Relaxed structures: Co3Sr on amorphous HfSiO4

The learned potential PET-MAD made the oxide and the electrode by melting and quenching. DFT then relaxed the atoms toward forces of 0.1 eV/Å.

A periodic stack of oxide and electrode (Co41Hf19O76Si19Sr13), relaxed in r2SCAN:
168
Lattice="10.5 0 0 0 10.5 0 0 0 25.5893" pbc="T T T"
Si 0.455 0.845 0.263
Hf 4.571 7.436 0.412
O 1.905 0.16 0.626
O 8.216 6.24 0.642
O 6.535 8.386 0.787
O 6.944 1.74 0.999
O 2.566 8.037 0.971
O 9.875 0.678 1.388
Si 7.794 7.57 1.444
Hf 6.008 10.397 1.355
Hf 0.573 7.345 1.538
O 9.207 8.394 1.5
O 0.86 5.38 1.723
O 4.543 6.103 1.838
O 6.402 4.271 2.11
O 9.191 3.783 2.165
O 4.398 0.661 2.295
Hf 2.973 9.634 2.295
Si 4.985 4.822 2.693
O 0.903 8.975 2.727
Hf 7.512 2.869 2.845
O 3.897 3.627 2.752
Si 10.295 4.758 2.78
O 7.429 10.245 2.784
O 7.392 7.206 2.985
Hf 9.524 10.019 2.994
O 9.806 6.313 3.308
O 4.089 8.6 3.644
Hf 4.019 1.976 3.846
O 2.439 0.382 3.945
O 6.006 2.034 4.029
O 0.474 4.042 4.082
Si 8.602 7.153 4.085
O 9.631 1.106 4.202
O 5.271 5.22 4.248
O 2.606 6.516 4.458
O 9.03 8.65 4.472
O 8.025 3.804 4.643
Si 3.567 7.73 4.878
O 2.533 2.823 5.058
Sr 6.645 10.442 5.132
Hf 0.454 2.094 5.316
Hf 1.939 4.836 5.347
O 8.154 6.385 5.404
Si 2.712 10.441 5.52
O 4.167 0.656 5.74
Si 5.087 5.495 5.815
O 2.76 8.825 5.843
Si 7.941 4.841 5.858
O 4.76 7.139 5.891
O 1.445 0.584 6.319
O 3.743 4.843 6.451
O 6.424 4.91 6.55
O 0.881 5.972 6.628
O 0.851 3.558 6.787
O 9.009 4.537 7.051
Sr 3.17 2.497 7.606
Si 0.132 4.876 7.702
Sr 2.869 7.025 8.079
Sr 10.037 9.6 8.131
Sr 7.77 3.217 8.843
Sr 5.906 10.071 9.44
Co 9.768 6.046 9.697
Co 1.325 5.051 9.779
Co 1.856 2.811 10.252
Co 3.66 4.503 10.279
Co 1.588 9.692 10.325
Co 3.15 0.811 10.351
Co 0.246 1.123 10.391
Co 4.79 2.459 10.417
Co 10.126 3.852 10.708
Co 5.014 6.558 10.729
Co 0.785 7.581 10.655
Co 3.555 8.539 10.683
Co 7.706 6.036 10.887
Co 5.987 4.408 10.97
Co 9.062 8.091 11.101
Co 2.693 6.406 11.208
Co 8.436 10.472 11.159
Co 6.661 8.111 11.511
Co 6.786 1.976 11.624
Co 9.065 2.114 11.702
Co 3.199 2.692 12.113
Co 10.108 5.858 12.139
Co 0.051 9.937 12.113
Co 1.597 4.381 12.173
Co 0.848 2.055 12.445
Co 2.448 0.311 12.484
Co 7.914 4.214 12.454
Co 2.043 8.472 12.523
Co 4.802 1.168 12.6
Co 4.47 9.401 12.571
Co 6.638 10.285 12.641
Co 3.895 4.896 12.678
Co 6.081 5.951 12.813
Co 5.602 3.404 13.056
Co 4.107 7.193 13.103
Co 10.071 3.803 13.221
Co 8.43 9.037 13.192
Co 8.233 6.718 13.254
Co 1.829 6.304 13.431
Co 10.438 7.808 13.377
Co 6.201 8.157 13.779
Sr 8.108 1.718 14.482
Sr 2.671 2.812 14.901
Sr 2.817 9.14 15.247
Sr 6.028 5.539 15.673
Sr 10.149 5.456 15.653
Sr 8.664 8.747 16.106
O 8.178 6.345 16.87
Si 7.805 6.714 18.387
O 7.71 8.352 18.446
Sr 2.252 1.722 18.844
O 6.399 6.037 18.818
O 8.961 6.229 19.427
O 3.508 4.97 19.595
O 5.562 9.993 19.735
O 0.889 5.492 19.812
O 0.402 8.09 19.787
O 6.172 3.109 20.084
Hf 5.399 4.897 20.085
Hf 7.446 9.503 20.064
Si 10.318 6.634 20.171
Si 2.196 4.868 20.544
O 3.144 9.267 20.597
O 7.73 0.91 20.76
O 1.936 3.289 20.755
Si 4.415 10.251 20.837
O 1.23 0.733 20.885
O 3.827 1.27 20.914
Hf 9.737 1.506 21.089
Hf 1.252 9.245 21.145
Si 7.116 2.41 21.2
O 8.574 3.132 21.29
O 7.756 8.064 21.367
O 10.056 6.761 21.827
O 5.309 5.319 21.948
O 2.374 5.646 21.948
O 9.863 10.062 22.055
Hf 2.433 1.994 22.266
O 5.157 9.942 22.285
Si 8.604 7.296 22.5
O 6.37 2.2 22.595
O 0.288 2.319 22.803
O 1.598 8.333 22.896
O 7.994 5.967 23.118
O 3.347 3.289 23.359
O 2.98 0.326 23.541
Hf 1.371 6.27 23.572
Si 9.342 9.911 23.594
Hf 4.487 4.881 23.674
O 8.912 8.353 23.712
Si 4.498 10.176 23.735
O 8.255 0.471 24.031
O 0.296 4.697 24.031
Si 10.263 3.188 24.118
O 8.636 3.295 24.432
O 4.036 8.749 24.379
Hf 6.949 1.949 24.511
O 3.108 6.142 24.537
O 0.17 10.256 24.561
O 5.962 3.772 24.651
O 5.748 6.269 24.747
O 5.491 0.41 24.797
Hf 7.443 5.179 24.799
Hf 2.017 9.097 24.753
O 0.672 7.521 25.109
O 0.515 2.351 25.309

A periodic stack of oxide and electrode (Co41Hf19O76Si19Sr13), relaxed in r2SCAN:
168
Lattice="10.5 0 0 0 10.5 0 0 0 24.9688" pbc="T T T"
O 9.277 10.278 0.081
O 2.036 6.364 0.239
O 1.631 3.237 0.27
O 4.096 4.17 0.295
O 2.907 9.199 0.266
O 5.454 10.129 0.458
O 3.678 1.502 0.639
Si 3.098 3.053 0.84
O 7.668 7.63 0.975
Hf 5.843 8.181 0.969
Hf 1.481 8.125 1.051
O 10.044 1.885 1.403
Hf 8.825 6.101 1.422
Si 9.877 0.285 1.484
O 9.916 4.321 1.811
O 6.193 2.534 1.934
O 0.751 10.009 1.93
Hf 5.092 0.94 2.049
O 7.332 4.992 2.212
O 3.192 3.051 2.489
O 4.901 7.264 2.453
O 10.215 7.259 2.46
O 8.817 0.082 2.708
Si 6.84 3.639 2.939
O 2.539 8.28 3.046
O 6.269 9.865 2.98
Hf 10.031 3.016 3.248
O 3.794 0.303 3.583
Si 3.88 7.526 3.621
Si 7.776 9.797 3.646
O 8.09 2.899 3.708
O 1.295 1.62 3.788
Si 2.329 2.921 3.835
O 8.219 8.26 3.887
Hf 1.766 10.053 3.887
O 1.234 4.109 3.994
Si 9.794 7.779 3.98
O 5.739 3.99 4.118
O 0.112 9.084 4.421
O 3.417 6.228 4.49
O 4.601 8.498 4.781
Hf 5.416 0.219 4.956
O 3.383 2.885 5.047
O 9.881 6.546 5.014
O 7.442 0.057 5.06
Si 4.896 3.417 5.366
O 2.342 9.374 5.729
Hf 0.138 4.895 5.762
O 5.621 2.09 5.991
Si 3.404 5.796 6.064
Si 3.733 8.744 6.196
O 4.638 4.736 6.345
Sr 8.195 2.332 6.439
O 2.022 5.159 6.539
O 4.646 9.915 6.825
O 3.707 7.238 6.894
O 9.688 4.286 7.332
Sr 4.468 0.756 8.943
Sr 9.713 9.254 8.897
Sr 0.941 3.352 9.201
Sr 8.438 5.301 9.262
Sr 4.705 6.722 9.284
Co 8.984 1.498 10.521
Co 6.67 2.452 10.522
Co 7.183 0.007 10.628
Co 1.518 6.336 10.827
Co 0.747 0.565 10.871
Co 7.484 8.084 10.966
Co 4.394 3.219 11.053
Co 5.252 9.176 11.166
Co 6.145 4.784 11.371
Co 1.113 8.735 11.434
Co 9.808 7.244 11.468
Co 2.536 1.828 11.639
Co 3.098 10.075 11.639
Co 8.366 3.522 11.738
Co 3.334 7.746 11.715
Co 3.799 5.439 11.849
Co 1.905 4.111 11.945
Co 10.143 4.929 11.909
Co 5.125 1.008 11.976
Co 9.364 10.021 11.994
Co 10.421 2.328 12.412
Co 5.745 7.192 12.403
Co 7.829 5.861 12.538
Co 7.839 1.339 12.648
Co 6.284 3.048 12.957
Co 6.905 9.722 12.951
Co 1.125 0.232 13.141
Co 1.512 6.579 13.073
Co 8.347 8.064 13.243
Co 4.01 2.949 13.353
Co 4.703 9.26 13.526
Co 5.303 5.112 13.614
Co 0.097 8.484 13.594
Co 2.395 8.832 13.728
Co 3.419 0.705 13.87
Co 1.764 2.417 13.912
Co 9.699 6.257 13.865
Co 0.501 4.301 13.99
Co 3.84 6.989 13.995
Co 2.821 4.84 14.063
Co 5.849 0.998 14.195
Sr 9.455 0.249 15.187
Sr 8.125 3.881 15.207
Sr 6.471 7.542 15.517
Sr 0.997 6.519 16.198
Sr 4.18 3.165 16.269
Sr 2.818 9.801 16.562
O 0.74 0.296 17.838
O 1.135 8.266 18.044
O 0.25 3.011 18.184
O 8.345 4.208 18.383
O 0.101 5.656 18.459
Sr 6.943 0.118 18.622
O 5.248 2.226 18.569
O 2.594 1.871 18.721
Si 0.919 1.651 18.773
Si 9.882 4.245 18.876
O 9.209 9.615 18.934
Si 0.39 9.471 18.952
Hf 6.482 3.831 19.149
Si 4.035 1.574 19.462
O 4.349 10.469 19.577
Hf 0.98 6.981 19.745
O 5.149 5.034 19.827
O 2.934 7.46 20.033
O 0.126 1.216 20.109
O 1.715 9.866 20.161
O 9.99 4.105 20.502
O 1.816 5.175 20.634
O 7.724 7.15 20.669
O 7.186 3.077 20.804
Hf 9.088 8.623 20.804
O 4.149 2.264 20.89
O 7.299 9.93 20.852
Hf 3.594 9.134 20.953
Hf 3.8 5.848 21.098
O 5.109 7.55 21.335
O 1.605 2.676 21.388
Si 0.864 4.077 21.394
O 10.431 7.162 21.556
Hf 1.132 0.772 21.845
Si 6.62 7.098 21.858
O 9.885 9.922 22.284
Si 3.95 2.699 22.443
Si 6.747 9.892 22.362
O 3.625 4.287 22.525
O 6.569 5.609 22.526
O 2.55 9.796 22.516
O 5.13 10.082 22.495
Hf 6.992 3.637 22.676
O 2.532 6.725 22.693
O 0.515 4.498 22.93
O 7.11 8.345 22.865
O 2.951 1.628 23.142
O 5.415 2.557 23.146
O 7.647 0.463 23.214
O 10.349 1.543 23.406
Hf 0.624 6.615 23.408
Si 9.25 0.323 23.525
O 8.375 3.271 23.959
Hf 3.809 0.001 24.104
Hf 3.693 5.793 24.149
O 5.034 7.144 24.547
O 0.255 8.176 24.526
O 9.678 5.627 24.667
Hf 10.203 3.534 24.763

A periodic stack of oxide and electrode (Co41Hf19O76Si19Sr13), relaxed in r2SCAN:
168
Lattice="10.5 0 0 0 10.5 0 0 0 24.7175" pbc="T T T"
O 3.511 5.617 0.155
Hf 1.022 2.46 0.422
Hf 10.084 5.997 0.68
O 7.975 9.672 0.736
Si 2.114 8.567 0.842
O 9.557 2.089 0.859
O 1.182 7.267 0.863
O 5.922 7.225 1.195
Si 5.194 8.694 1.24
O 3.643 8.164 1.436
O 8.81 7.074 1.623
Hf 4.479 5.987 1.739
O 7.316 2.815 1.827
O 1.574 9.715 1.878
O 2.147 2.737 2.014
O 4.725 3.865 2.186
O 0.024 4.782 2.34
O 4.363 1.291 2.544
Hf 8.001 8.639 2.475
O 5.882 9.302 2.564
Si 3.562 2.661 2.713
Si 6.276 3.576 2.79
Hf 8.871 1.764 2.962
O 6.765 5.104 3.105
O 0.203 1.024 3.216
O 9.858 9.054 3.244
Si 0.683 10 3.198
O 7.696 0.249 3.433
O 3.65 6.287 3.505
Hf 5.627 0.449 3.862
Si 0.166 5.061 3.899
O 6.007 2.628 4.051
O 7.552 7.413 4.199
O 3.309 3.069 4.263
O 1.129 6.385 4.263
Si 7.607 5.801 4.381
O 8.54 2.828 4.518
O 9.253 5.591 4.508
O 4.162 9.768 4.502
O 1.475 9.614 4.597
O 0.841 3.877 4.804
Si 2.695 6.444 4.775
Si 2.337 3.647 5.412
Sr 9.979 7.981 5.385
Si 2.913 9.409 5.415
O 7.064 5.031 5.704
O 2.873 7.771 5.682
O 2.902 5.169 5.792
O 5.957 0.925 5.9
Hf 6.999 2.885 5.956
O 2.462 2.747 6.738
O 3.01 10.248 6.789
Hf 4.232 1.473 6.857
O 5.35 3.166 7.153
Sr 8.294 5.564 7.928
Sr 3.994 5.134 8.244
Sr 7.655 10.181 8.308
Sr 0.484 2.482 8.564
Sr 0.444 8.045 9.542
Sr 6.083 2.546 9.825
Sr 3.677 10.028 9.768
Co 7.187 7.62 9.887
Co 6.563 5.562 10.39
Co 8.85 4.217 10.62
Co 0.529 5.062 10.695
Co 4.793 7.089 10.886
Co 2.476 3.553 11.022
Co 9.93 0.647 11.118
Co 2.756 5.934 11.109
Co 6.159 9.192 11.109
Co 8.614 8.97 11.239
Co 8.891 6.413 11.299
Co 1.711 1.21 11.446
Co 7.524 0.497 11.567
Co 4.735 4.621 11.632
Co 0.224 2.969 11.765
Co 2.709 8.118 11.983
Co 8.432 2.494 12.118
Co 3.859 2.129 12.303
Co 7.291 4.644 12.321
Co 6.803 7.127 12.297
Co 0.74 9.416 12.317
Co 0.742 6.826 12.361
Co 5.447 0.46 12.641
Co 4.716 8.746 12.949
Co 2.975 10.382 12.857
Co 1.69 4.806 12.984
Co 9.72 4.836 13.028
Co 4.199 6.366 13.14
Co 9.327 7.897 13.129
Co 5.92 2.867 13.164
Co 9.305 10.42 13.266
Co 7.131 9.3 13.417
Co 1.877 2.513 13.527
Co 3.771 4.004 13.764
Co 9.837 2.162 13.929
Co 7.427 1.21 13.955
Co 0.955 0.473 14.075
Co 5.87 5.064 14.223
Co 8.025 6.179 14.169
Co 7.877 3.57 14.369
Co 6.004 7.469 14.472
Sr 2.218 7.824 14.955
Sr 4.409 1.22 15.446
Sr 0.463 4.344 15.901
Sr 8.835 9.2 15.943
O 1.627 6.459 16.867
Sr 5.631 6.33 17.418
O 10.39 8.138 17.998
Si 0.734 6.717 18.145
O 5.756 10.055 18.343
O 10.342 5.334 18.382
O 3.14 0.332 18.52
O 8.536 9.826 18.496
O 0.583 0.022 18.941
O 6.919 7.724 19.037
Si 7.071 9.316 19.04
O 1.64 2.543 19.052
O 6.589 4.703 19.114
O 3.899 8.251 19.062
Si 10.016 9.32 19.107
Si 4.291 9.822 19.109
Si 1.852 0.973 19.337
O 1.456 6.724 19.63
Hf 8.429 5.165 19.697
O 9.604 3.394 19.845
Hf 1.194 4.341 19.966
O 3.243 4.904 19.96
O 5.197 2.318 20.356
Hf 5.197 4.242 20.535
O 9.882 8.645 20.543
O 7.734 1.638 20.591
O 6.943 9.645 20.64
O 4.489 10.276 20.646
Hf 3.344 7.038 20.662
O 5.213 6.3 20.844
O 2.137 0.842 21.012
Si 9.008 2.446 21.039
O 10.264 5.441 21.105
O 8.035 6.557 21.203
O 10.206 1.359 21.28
Hf 6.083 0.947 21.393
Hf 6.488 7.778 21.435
O 2.009 8.605 21.396
Hf 0.374 7.308 21.686
O 1.48 3.337 21.78
Si 1.102 1.747 21.962
O 4.474 8.237 22.133
O 2.131 6.172 22.16
Hf 3.258 9.775 22.411
O 4.274 3.869 22.487
O 8.916 3.049 22.605
Hf 8.686 5.137 22.583
O 4.472 1.119 22.847
O 7.197 8.569 23.11
O 7.233 0.753 23.384
Hf 2.574 4.694 23.413
O 9.936 6.71 23.386
O 1.177 1.284 23.489
Si 4.481 2.598 23.557
O 2.424 9.242 24.14
Si 7.054 9.8 24.138
Hf 7.852 2.727 24.444
O 3.088 2.826 24.353
O 5.844 2.859 24.355
O 0.851 4.295 24.436
O 8.517 4.649 24.601
O 5.46 9.646 24.687

A periodic stack of oxide and electrode (Co41Hf19O76Si19Sr13), relaxed in r2SCAN:
168
Lattice="10.5 0 0 0 10.5 0 0 0 24.453" pbc="T T T"
Si 10.052 1.449 0.05
O 8.487 1.808 0.075
O 1.328 4.844 0.139
O 9.214 6.323 0.318
O 10.307 10.355 0.279
Hf 0.602 6.525 0.884
O 3.001 10.404 0.909
Hf 4.509 1.61 1.025
O 6.152 2.707 1.066
Si 7.726 2.638 1.248
O 6.642 6.644 1.177
O 0.295 2.164 1.329
Hf 2.021 3.367 1.439
O 8.495 4.005 1.438
O 9.056 8.576 1.494
O 3.357 5.122 1.666
O 1.148 8.595 1.718
Si 10.266 9.571 1.724
O 3.875 8.3 1.796
Si 2.625 9.293 2.015
Hf 8.278 5.827 2.158
O 5.572 0.488 2.45
O 3.21 2.17 2.522
O 8.048 1.728 2.64
O 10.244 6.01 2.717
Hf 5.816 8.193 2.849
O 10.35 0.037 2.981
O 1.049 3.674 3.223
Si 3.737 5.546 3.226
O 5.004 6.524 3.327
Si 6.714 1.052 3.439
Hf 10.23 2.085 3.553
O 7.749 7.471 3.608
O 2.467 9.754 3.556
O 7.439 4.833 3.74
O 2.333 6.175 3.824
O 4.078 4.203 4.028
O 7.284 10.12 4.041
Hf 0.76 5.202 4.542
O 4.849 8.916 4.545
O 6.451 2.064 4.636
O 1.223 1.458 4.697
O 10.242 8.232 4.668
Hf 3.091 2.731 4.839
O 9.519 3.602 4.771
Si 3.569 9.854 4.792
Si 8.781 7.576 4.869
O 3.966 0.851 5.094
Si 8.205 4.541 5.083
Hf 0.684 9.994 5.146
O 9.348 0.552 5.319
O 9.075 6.018 5.426
Si 7.972 10.225 5.528
O 1.769 4.044 5.709
O 8.045 8.601 5.974
O 2.546 9.34 5.973
O 7.411 4.04 6.404
O 4.296 2.898 6.529
O 7.026 0.377 6.647
Hf 6.163 2.358 6.661
Sr 5.421 8.989 7.146
Sr 1.77 8.803 8.277
Sr 9.637 1.645 8.638
Sr 3.262 2.146 8.624
Sr 7.552 4.98 8.806
Sr 8.579 8.603 8.998
Co 6.314 2.335 9.514
Sr 4.157 5.941 9.746
Co 5.784 0.211 9.784
Co 5.919 8.328 10.205
Co 3.909 9.408 10.316
Sr 0.662 5.486 10.388
Co 1.878 0.096 10.951
Co 7.975 2.554 11.105
Co 0.113 9 11.088
Co 1.528 2.35 11.182
Co 7.786 0.109 11.26
Co 5.714 3.732 11.294
Co 4.198 1.519 11.383
Co 10.075 0.807 11.473
Co 2.228 8.077 11.565
Co 3.322 3.791 11.812
Co 6.548 6.192 11.764
Co 10.013 3.144 11.892
Co 8.415 4.854 11.912
Co 9.002 7.132 11.934
Co 5.548 10.08 11.987
Co 4.577 7.67 12.236
Co 7.095 8.37 12.209
Co 6.345 1.717 12.565
Co 3.381 9.883 12.594
Co 4.754 5.351 12.92
Co 2.478 6.022 12.925
Co 9.138 9.409 12.857
Co 1.071 9.99 13.089
Co 2.676 1.683 13.184
Co 1.393 3.807 13.201
Co 0.47 7.641 13.158
Co 10.317 5.464 13.255
Co 8.594 1.414 13.357
Co 6.978 3.86 13.396
Co 4.691 3.076 13.616
Co 0.402 1.682 13.707
Co 7.037 10.174 13.86
Co 4.752 0.735 14.078
Co 9.271 3.516 14.104
Co 2.694 8.107 14.086
Co 5.014 8.917 14.179
Sr 7.64 6.721 14.727
Co 2.701 10.348 14.768
Sr 10.268 9.89 15.744
Sr 6.721 2.016 15.967
Sr 2.18 3.203 16.167
O 8.923 7.726 16.922
Sr 3.184 8.57 17.372
Si 9.979 6.97 18.046
O 6.884 9.273 17.99
O 3.639 2.575 18.138
O 0.79 7.886 18.127
Si 8.385 8.79 18.117
O 9.989 5.414 18.24
O 9.425 9.992 18.286
O 5.839 1.151 18.375
O 1.008 2.955 18.457
O 1.994 10.341 18.72
Si 6.111 10.217 19.106
Si 4.868 2.282 19.163
O 8.905 7.659 19.262
O 4.779 9.297 19.412
Hf 2.228 1.726 19.47
Hf 0.496 9.507 19.616
O 5.679 3.535 19.706
Hf 0.363 4.348 19.782
O 2.149 5.289 19.782
O 4.079 1.499 20.35
O 6.414 7.515 20.442
O 3.823 7.167 20.467
O 6.928 10.392 20.454
O 0.451 0.731 20.679
Si 5.003 8.239 20.693
O 9.65 3.091 20.846
Si 2.995 5.874 20.993
O 1.211 8.309 20.974
O 1.616 2.913 21.081
Hf 8.099 6.741 21.14
O 10.229 5.986 21.168
O 7.53 4.927 21.292
Si 0.234 2.131 21.517
Hf 5.938 3.936 21.699
O 3.983 4.852 21.811
O 9.392 8.119 21.932
Si 0.521 7.238 21.996
O 4.977 9.068 22.103
O 6.471 2.205 22.303
O 2.043 6.273 22.286
Hf 6.393 0.268 22.388
O 0.194 1.858 23.1
O 7.261 7.068 23.1
O 7.803 9.892 23.346
O 0.448 7.682 23.623
O 5.785 4.85 23.664
O 5.034 0.376 23.92
Hf 3.345 5.237 23.901
O 4.626 6.977 23.913
Hf 8.806 8.284 23.882
Si 6.153 6.358 24.098
Hf 4.322 8.995 24.236
O 3.406 3.086 24.423

A periodic stack of oxide and electrode (Co41Hf19O76Si19Sr13), relaxed in r2SCAN:
168
Lattice="10.5 0 0 0 10.5 0 0 0 26.6181" pbc="T T T"
O 10.095 2.04 0.048
O 4.262 7.502 0.1
O 6.703 4.125 0.234
Si 5.589 3.052 0.652
O 4.08 3.745 0.816
O 9.305 9.797 0.9
Hf 0.712 5.77 1.273
O 7.444 6.859 1.269
Si 1.453 8.954 1.365
O 2.833 5.677 1.485
O 9.274 4.986 1.554
Si 4.434 8.184 1.616
Hf 7.639 8.826 1.681
O 5.697 9.192 1.681
Hf 9.911 1.173 1.781
O 3.002 8.913 1.819
O 1.467 3.593 1.953
Si 2.987 4.135 2.025
O 0.538 7.775 2.011
O 5.94 2.417 2.088
O 1.046 10.385 2.072
O 8.03 0.916 2.564
O 4.625 7.171 2.852
Hf 7.938 5.798 3.01
Si 7.132 2.148 3.162
O 0.886 5.675 3.344
O 8.013 3.507 3.439
O 8.442 8.023 3.376
O 3.65 3.914 3.48
Hf 10.357 3.812 3.61
O 0.222 1.681 3.66
Hf 1.656 0.312 4.003
Hf 10.306 7.235 4.047
O 3.504 0.803 4.291
O 1.568 8.755 4.366
O 6.467 5.751 4.54
O 6.432 1.797 4.604
O 9.248 5.48 4.572
Hf 4.777 6.657 4.717
Si 3.002 4.025 5.01
O 1.464 3.561 5.051
O 3.341 5.54 5.448
Hf 4.786 1.354 5.642
O 0.963 0.031 5.949
Sr 7.564 4.059 5.929
O 3.855 3.031 5.995
O 10.468 7.86 6.03
Si 1.187 8.897 5.995
O 4.832 8.071 6.056
Sr 0.451 2.234 6.861
O 2.41 8.601 7.038
O 4.453 10.444 7.022
Si 4.051 8.858 7.236
O 4.361 8.473 8.764
Sr 5.467 0.154 9.537
Sr 3.282 3.408 9.848
Sr 2.104 8.275 9.897
Sr 8.298 4.098 10.221
Sr 9.948 0.826 10.525
Sr 5.303 6.902 10.942
Sr 8.858 7.897 11.466
Co 2.387 0.782 11.572
Co 0.68 3.73 11.799
Co 4.549 1.365 12.301
Co 6.74 2.222 12.377
Co 2.778 5.129 12.386
Co 3.847 9.606 12.448
Co 6.214 10.17 12.52
Co 4.825 3.759 12.594
Co 2.641 2.745 12.843
Co 0.754 6.275 12.805
Co 7.051 4.561 12.945
Co 1.46 9.521 12.853
Co 9.284 2.792 12.969
Co 2.887 7.506 12.991
Co 8.298 0.615 13.122
Co 0.603 1.303 13.172
Co 9.304 5.066 13.309
Co 4.56 5.786 13.798
Co 5.077 8.088 13.846
Co 9.801 9.51 13.894
Co 1.056 4.134 13.989
Co 7.378 8.912 14.033
Co 2.972 0.783 14.18
Co 6.852 6.579 14.156
Co 9.131 7.241 14.24
Co 5.21 2.12 14.508
Co 7.587 2.724 14.593
Co 0.914 7.9 14.637
Co 5.08 10.255 14.658
Co 3.471 3.804 14.843
Co 2.353 6.011 14.762
Co 3.085 8.936 14.908
Co 5.903 4.301 14.993
Co 9.578 1.147 15.124
Co 7.215 0.531 15.177
Co 1.297 2.148 15.265
Co 1.059 10.224 15.281
Co 9.823 3.491 15.386
Co 8.115 5.11 15.422
Co 0.009 5.8 15.448
Co 1.637 4.226 16.276
Sr 8.796 8.494 16.806
Sr 4.528 6.398 16.868
Sr 3.476 1.359 17.232
Sr 7.963 2.642 17.57
O 9.884 8.993 19.1
O 5.166 5.498 19.2
O 8.01 7.002 19.281
O 1.96 0.604 19.636
O 7.815 3.893 19.901
Hf 0.086 0.132 20.03
O 9.401 1.741 19.985
O 3.773 2.449 19.975
Si 9.288 7.74 19.981
Hf 3.787 4.434 20.234
Hf 6.863 5.613 20.262
O 10.458 6.697 20.294
O 2.138 5.348 20.559
Si 3.103 1.141 20.689
Si 9.034 3.153 20.732
O 10.341 4.079 20.71
O 4.22 0.014 20.964
Si 0.619 5.455 21.092
O 8.789 8.502 21.325
O 6.17 8.334 21.634
O 5.237 5.022 21.687
O 0.373 10.046 21.832
O 7.691 6.232 21.982
O 2.372 1.49 22.092
O 6.897 0.825 22.208
O 8.5 2.918 22.237
Si 7.599 7.826 22.185
Hf 5.437 10.039 22.417
O 3.39 3.708 22.596
O 0.568 5.667 22.678
Si 7.287 2.152 23.059
Si 4.872 4.282 23.131
O 6.011 3.14 23.249
Si 2.392 2.575 23.298
Si 0.678 9.629 23.368
O 0.869 2.924 23.616
O 2.274 9.583 23.638
O 7.763 8.423 23.697
O 4.809 0.599 23.924
O 0.093 8.171 23.908
O 10.309 0.07 24.422
O 5.236 8.577 24.369
O 8.008 1.877 24.466
O 4.543 4.994 24.524
Hf 0.52 6.157 24.563
O 3.069 2.24 24.736
O 2.476 6.951 24.728
Hf 9.823 2.577 24.839
Si 6.697 8.062 24.921
O 9.403 4.555 25.06
O 6.857 6.502 25.21
Hf 3.274 8.819 25.162
Si 4.214 1.211 25.28
Hf 9.641 9.021 25.666
O 1.466 4.97 25.967
O 3.585 0.013 26.145
O 5.369 1.958 26.12
Hf 3.376 5.68 26.051
O 9.776 6.957 26.075
O 7.508 8.908 26.075
Hf 8.094 5.474 26.394
O 1.25 8.992 26.369
